Relaxed crystal structures

NiFe2TiO6 (Pc), relaxed in r2SCAN+U:
{"group": "Pc", "cell": {"a": 5.448, "b": 5.035, "c": 7.451, "beta": 95.84}, "sites": [["Fe", "2a", 0.71, 0.0056, 0.145], ["Fe", "2a", 0.2395, 0.4939, 0.6509], ["Ni", "2a", 0.3078, -0.0006, 0.3509], ["Ti", "2a", 0.8236, 0.5072, 0.8638], ["O", "2a", 0.5296, 0.3151, 0.2557], ["O", "2a", 0.6774, 0.8298, 0.403], ["O", "2a", 0.3657, 0.8487, 0.1002], ["O", "2a", 1.0029, 0.7963, 0.7486], ["O", "2a", 0.1625, 0.3611, 0.9053], ["O", "2a", 0.8596, 0.3443, 0.5958]]}

Rb2NiFeO4 (P2221), relaxed in r2SCAN+U:
{"group": "P222_1", "cell": {"a": 5.8, "b": 7.853, "c": 5.8}, "sites": [["Ni", "2c", 0, 0.1212, 0.25], ["Fe", "2d", 0.5, 0.3717, 0.25], ["Rb", "2c", 0, 0.6313, 0.25], ["Rb", "2d", 0.5, 0.8803, 0.25], ["O", "2a", 0.1071, 0, 0], ["O", "2b", 0.3986, 0.5, 0], ["O", "4e", 0.2497, 0.7555, 0.6469]]}

Rb2NiFeO4 (C2), relaxed in r2SCAN+U:
{"group": "C2", "cell": {"a": 9.765, "b": 5.802, "c": 9.753, "beta": 107.08}, "sites": [["Ni", "4c", 0.0616, 0, 0.1848], ["Fe", "4c", 0.5633, -0.0003, 0.6899], ["Rb", "4c", 0.8131, -0.0012, 0.4405], ["Rb", "4c", 0.3115, 0.0013, 0.9346], ["O", "2a", 0, 0.11, 0], ["O", "2b", 0, 0.6, 0.5], ["O", "4c", 0.2483, 0.8975, 0.2508], ["O", "4c", 0.9486, 0.2488, 0.7005], ["O", "4c", 0.4488, 0.2506, 0.196]]}

Rb2NiFeO4 (I-4), relaxed in r2SCAN+U:
{"group": "I-4", "cell": {"a": 5.8, "c": 7.856}, "sites": [["Ni", "2a", 0, 0, 0], ["Fe", "2c", 0, 0.5, 0.25], ["Rb", "2b", 0, 0, 0.5], ["Rb", "2d", 0, 0.5, 0.75], ["O", "8g", 0.103, 0.2494, 0.1241]]}

Rb2NiFeO4 (Pc), relaxed in r2SCAN+U:
{"group": "Pn", "cell": {"a": 5.684, "b": 5.725, "c": 8.229, "beta": 90.09}, "sites": [["Ni", "2a", 0, 0.7807, 0.125], ["Fe", "2a", 0.5, 0.7188, 0.8758], ["Rb", "2a", 0.4856, 0.232, 0.1227], ["Rb", "2a", 0.9859, 0.2645, 0.8779], ["O", "2a", 0.3081, 0.7606, 0.0554], ["O", "2a", 0.8104, 0.7386, 0.9456], ["O", "2a", 0.9474, 0.077, 0.205], ["O", "2a", 0.4478, 0.4206, 0.795]]}
